Relaxed structures: P41212 SiO2(001) on P41212 TeO2(100)

3 cells of SiO2(001) on 2 of TeO2(100), with [100] along [010]; the film is strained by +2.3% and −3.6% in the plane and −0.3% along its normal. The learned potential PET-MAD placed the film on the substrate, for up to three pairs of terminations. DFT then relaxed up to 6 Å on each side of the interface, with the rest of the substrate held and the rest of the film rigid, and the same atoms of each slab alone.

The strained slab of P41212 SiO2(001) alone (66 O and 33 Si atoms), relaxed in r2SCAN+rVV10:
99
Lattice="4.7759 0 0 0 15.2001 0 0 0 33.6" pbc="T T F"
O 3.425 13.168 7.301
Si 2.853 13.282 8.699
O 3.096 5.098 8.908
O 1.342 12.817 9.12
O 2.838 15.037 9.147
O 1.302 7.243 9.188
O 1.239 2.094 9.262
Si 2.73 6.518 9.28
Si 2.605 1.308 9.453
O 3.654 12.708 10.042
O 3.653 7.573 10.058
O 3.626 2.276 10.167
Si 0.422 12.847 10.412
Si 0.431 7.695 10.49
Si 0.386 2.583 10.575
O 0.607 4.103 11.003
O 0.705 9.182 10.983
O 0.601 14.332 11.098
O 0.797 11.749 11.565
O 0.789 6.641 11.67
O 0.841 1.642 11.8
Si 1.04 10.275 12.136
Si 1.029 5.134 12.182
Si 1.038 0.092 12.273
O 2.586 4.97 12.579
O 2.572 10.072 12.605
O 2.617 15.159 12.592
O 0.203 4.868 13.539
O 0.186 9.97 13.488
O 0.226 15.034 13.634
Si 3.427 4.686 13.938
Si 3.427 9.753 13.938
Si 3.427 14.82 13.938
O 3.204 3.157 14.4
O 3.204 8.223 14.4
O 3.204 13.29 14.4
O 3.052 0.623 15.145
O 3.052 5.69 15.145
O 3.052 10.756 15.145
Si 2.828 2.154 15.607
Si 2.828 7.22 15.607
Si 2.828 12.287 15.607
O 1.286 2.364 16.018
O 1.286 7.431 16.018
O 1.286 12.498 16.018
O 3.674 2.475 16.943
O 3.674 7.542 16.943
O 3.674 12.609 16.943
Si 0.44 2.686 17.355
Si 0.44 7.752 17.355
Si 0.44 12.819 17.355
O 0.663 4.217 17.815
O 0.663 9.284 17.815
O 0.663 14.351 17.815
O 0.817 1.684 18.564
O 0.817 6.751 18.564
O 0.817 11.818 18.564
Si 1.039 0.152 19.023
Si 1.039 5.219 19.023
Si 1.039 10.286 19.023
O 2.581 5.007 19.434
O 2.581 10.074 19.434
O 2.581 15.14 19.434
O 0.194 4.898 20.36
O 0.194 9.964 20.36
O 0.194 15.031 20.36
Si 3.427 4.686 20.771
Si 3.427 9.753 20.771
Si 3.427 14.82 20.771
O 3.204 3.157 21.233
O 3.204 8.223 21.233
O 3.204 13.29 21.233
O 3.032 0.621 21.976
O 3.032 5.688 21.976
O 3.032 10.754 21.976
Si 2.794 2.154 22.427
Si 2.794 7.221 22.427
Si 2.794 12.288 22.427
O 1.238 2.359 22.805
O 1.238 7.426 22.805
O 1.238 12.492 22.805
O 3.626 2.45 23.783
O 3.626 7.516 23.783
O 3.626 12.583 23.783
Si 0.403 2.631 24.17
Si 0.403 7.698 24.17
Si 0.403 12.764 24.17
O 0.636 4.154 24.658
O 0.636 9.22 24.658
O 0.636 14.287 24.658
O 0.859 1.583 25.311
O 0.859 6.65 25.311
O 0.859 11.717 25.311
Si 1.476 0.125 25.547
Si 1.476 5.192 25.547
Si 1.476 10.258 25.547
O 2.734 4.871 26.325
O 2.734 9.938 26.325
O 2.734 15.004 26.325

The interface (130 O, 33 Si and 32 Te atoms), relaxed in r2SCAN+rVV10:
195
Lattice="4.7759 0 0 0 15.2001 0 0 0 51.2" pbc="T T F"
Te 4.676 7.51 6.771
Te 4.676 15.11 6.771
O 3.181 6.397 6.946
O 3.181 13.997 6.946
O 4.06 1.507 7.508
O 4.06 9.107 7.508
O 1.652 4.142 7.742
O 1.652 11.742 7.742
O 0.884 6.99 8.33
O 0.884 14.59 8.33
Te 2.242 5.553 8.727
Te 2.242 13.153 8.727
Te 2.477 2.028 8.98
Te 2.477 9.628 8.98
O 3.623 3.411 9.564
O 3.623 11.011 9.564
O 3.119 0.584 10.07
O 3.119 8.184 10.07
O 0.723 5.252 10.163
O 0.723 12.852 10.163
O 1.242 2.409 10.625
O 1.242 10.009 10.625
Te 0.116 3.823 11.23
Te 0.116 11.423 11.23
Te 4.643 0.014 11.391
Te 4.643 7.615 11.391
O 3.517 6.19 11.94
O 3.517 13.79 11.94
O 1.731 4.289 12.491
O 1.731 11.889 12.491
O 4.119 1.411 12.568
O 4.119 9.011 12.568
O 1.155 7.111 13.067
O 1.155 14.711 13.067
Te 2.279 5.7 13.614
Te 2.279 13.3 13.614
Te 2.497 1.9 13.832
Te 2.497 9.5 13.832
O 3.62 3.311 14.38
O 3.62 10.911 14.38
O 0.656 5.211 14.879
O 0.656 12.811 14.879
O 3.044 0.489 14.956
O 3.044 8.089 14.956
O 1.233 2.389 15.455
O 1.233 9.989 15.455
Te 0.109 3.8 16.002
Te 0.109 11.4 16.002
Te 4.667 0 16.22
Te 4.667 7.6 16.22
O 3.543 6.189 16.768
O 3.543 13.789 16.768
O 4.119 1.411 17.344
O 1.731 4.289 17.267
O 4.119 9.011 17.344
O 1.731 11.889 17.267
O 1.155 7.111 17.843
O 1.155 14.711 17.843
Te 2.279 5.7 18.39
Te 2.279 13.3 18.39
Te 2.497 1.9 18.608
Te 2.497 9.5 18.608
O 3.62 3.311 19.156
O 3.62 10.911 19.156
O 3.044 0.489 19.732
O 0.656 5.211 19.654
O 3.044 8.089 19.732
O 0.656 12.811 19.654
O 1.238 2.401 20.248
O 1.223 9.956 20.249
Te 0.076 3.8 20.768
Te 0.153 11.411 20.803
Te 4.683 7.582 20.944
Te 4.667 0.078 21.08
O 3.694 6.068 21.531
O 3.636 13.774 21.583
O 1.862 11.894 21.965
O 1.71 4.271 22.103
O 4.114 8.815 22.246
O 4.066 1.387 22.287
O 1.408 7.229 22.359
O 1.295 14.833 22.588
Te 2.291 5.773 23.12
Te 2.292 13.333 23.131
Te 2.378 2.208 23.523
Te 2.556 9.379 23.533
O 3.828 3.463 23.865
O 3.836 10.672 24.011
O 0.505 12.771 24.065
O 0.502 5.712 24.287
O 2.927 7.924 24.77
O 1.483 3.21 24.913
O 2.797 1.009 24.976
O 1.463 9.97 25.118
Te 4.714 4.325 25.398
Te 0.353 11.448 25.388
O 3.048 5.574 25.884
O 2.297 12.408 25.965
Si 3.1 7.148 26.22
Si 2.867 1.146 26.603
O 4.527 7.625 26.803
O 4.329 1.76 26.917
O 2.6 14.853 27.115
Si 2.806 13.258 27.209
O 1.954 2.135 27.518
O 2.132 7.467 27.498
O 4.415 13.085 27.503
Si 0.645 7.303 28.099
Si 0.51 1.963 28.209
O 2.059 12.724 28.546
O 0.365 5.805 28.686
Si 0.488 12.452 28.738
O 0.222 10.872 28.819
O 0.453 0.564 29.013
O 0.16 3.239 29.149
O 0.348 8.321 29.326
Si 4.749 4.718 29.83
Si 4.732 9.748 29.954
O 0.063 13.24 30.067
Si 4.696 14.842 30.213
O 3.111 15.1 30.35
O 3.238 4.904 30.378
O 3.184 9.855 30.399
O 0.844 4.919 31.189
O 0.795 10.063 31.3
O 0.732 0.026 31.537
Si 2.34 0.134 31.722
Si 2.34 5.2 31.722
Si 2.34 10.267 31.722
O 2.563 1.663 32.184
O 2.563 6.73 32.184
O 2.563 11.797 32.184
O 2.715 4.197 32.929
O 2.715 9.264 32.929
O 2.715 14.331 32.929
Si 2.939 2.667 33.391
Si 2.939 7.733 33.391
Si 2.939 12.8 33.391
O 4.481 2.456 33.802
O 4.481 7.522 33.802
O 4.481 12.589 33.802
O 2.093 2.345 34.727
O 2.093 7.412 34.727
O 2.093 12.478 34.727
Si 0.551 2.135 35.139
Si 0.551 7.201 35.139
Si 0.551 12.268 35.139
O 0.328 0.603 35.599
O 0.328 5.67 35.599
O 0.328 10.736 35.599
O 0.174 3.136 36.348
O 0.174 8.203 36.348
O 0.174 13.269 36.348
Si 4.728 4.668 36.807
Si 4.728 9.734 36.807
Si 4.728 14.801 36.807
O 3.186 4.88 37.218
O 3.186 9.946 37.218
O 3.186 15.013 37.218
O 0.798 4.989 38.144
O 0.798 10.056 38.144
O 0.798 15.122 38.144
Si 2.34 0.134 38.554
Si 2.34 5.2 38.554
Si 2.34 10.267 38.554
O 2.563 1.663 39.016
O 2.563 6.73 39.016
O 2.563 11.797 39.016
O 2.709 4.195 39.763
O 2.709 9.262 39.763
O 2.709 14.329 39.763
Si 2.966 2.666 40.215
Si 2.966 7.733 40.215
Si 2.966 12.8 40.215
O 4.516 2.483 40.612
O 4.516 7.55 40.612
O 4.516 12.617 40.612
O 2.131 2.331 41.557
O 2.131 7.397 41.557
O 2.131 12.464 41.557
Si 0.573 2.21 41.969
Si 0.573 7.277 41.969
Si 0.573 12.344 41.969
O 0.223 0.729 42.509
O 0.223 5.795 42.509
O 0.223 10.862 42.509
O 0.265 3.306 43.116
O 0.265 8.372 43.116
O 0.265 13.439 43.116
Si 0.923 4.722 43.486
Si 0.923 9.789 43.486
Si 0.923 14.856 43.486
O 2.09 5.006 44.403
O 2.09 10.073 44.403
O 2.09 15.139 44.403

The strained slab of P41212 SiO2(001) alone (66 O and 33 Si atoms), relaxed in r2SCAN+rVV10:
99
Lattice="4.7759 0 0 0 15.2001 0 0 0 33.6" pbc="T T F"
O 2.501 12.797 7.247
Si 3.094 13.198 8.578
O 2.646 4.952 8.789
O 4.651 2.15 8.946
O 4.396 7.195 8.876
O 3.096 14.936 8.867
Si 3.004 6.405 9.013
O 4.649 12.888 9.015
Si 3.545 1.065 9.489
O 2.06 7.488 9.737
O 2.319 12.698 9.997
O 2.353 1.926 10.189
Si 0.533 7.322 10.218
Si 0.761 12.463 10.247
Si 0.798 2.225 10.281
O 4.746 0.796 10.832
O 0.428 10.975 10.815
O 0.312 5.902 10.95
O 0.414 3.338 11.35
O 0.14 8.452 11.261
O 0.371 13.414 11.556
Si 4.738 9.923 11.912
Si 4.747 4.757 11.999
Si 4.686 14.819 12.052
O 3.183 4.821 12.403
O 3.2 10.025 12.395
O 3.124 14.929 12.407
O 0.759 0.11 13.324
O 0.798 10.034 13.306
O 0.778 4.983 13.376
Si 2.332 0.141 13.736
Si 2.332 5.208 13.736
Si 2.332 10.275 13.736
O 2.555 1.671 14.198
O 2.555 6.738 14.198
O 2.555 11.805 14.198
O 2.707 4.205 14.943
O 2.707 9.272 14.943
O 2.707 14.338 14.943
Si 2.931 2.674 15.405
Si 2.931 7.741 15.405
Si 2.931 12.808 15.405
O 4.473 2.463 15.816
O 4.473 7.53 15.816
O 4.473 12.597 15.816
O 2.085 2.353 16.741
O 2.085 7.419 16.741
O 2.085 12.486 16.741
Si 0.542 2.142 17.153
Si 0.542 7.209 17.153
Si 0.542 12.276 17.153
O 0.32 0.611 17.612
O 0.32 5.677 17.612
O 0.32 10.744 17.612
O 0.166 3.144 18.362
O 0.166 8.21 18.362
O 0.166 13.277 18.362
Si 4.72 4.675 18.821
Si 4.72 9.742 18.821
Si 4.72 14.809 18.821
O 3.178 4.888 19.232
O 3.178 9.954 19.232
O 3.178 15.021 19.232
O 0.789 4.997 20.158
O 0.789 10.063 20.158
O 0.789 15.13 20.158
Si 2.332 0.141 20.568
Si 2.332 5.208 20.568
Si 2.332 10.275 20.568
O 2.555 1.671 21.03
O 2.555 6.738 21.03
O 2.555 11.805 21.03
O 2.7 4.203 21.777
O 2.7 9.27 21.777
O 2.7 14.336 21.777
Si 2.958 2.674 22.229
Si 2.958 7.741 22.229
Si 2.958 12.807 22.229
O 4.508 2.491 22.625
O 4.508 7.558 22.625
O 4.508 12.625 22.625
O 2.123 2.338 23.571
O 2.123 7.405 23.571
O 2.123 12.472 23.571
Si 0.565 2.218 23.983
Si 0.565 7.285 23.983
Si 0.565 12.351 23.983
O 0.214 0.737 24.523
O 0.214 5.803 24.523
O 0.214 10.87 24.523
O 0.257 3.313 25.13
O 0.257 8.38 25.13
O 0.257 13.447 25.13
Si 0.915 4.73 25.5
Si 0.915 9.797 25.5
Si 0.915 14.863 25.5
O 2.082 5.014 26.417
O 2.082 10.08 26.417
O 2.082 15.147 26.417
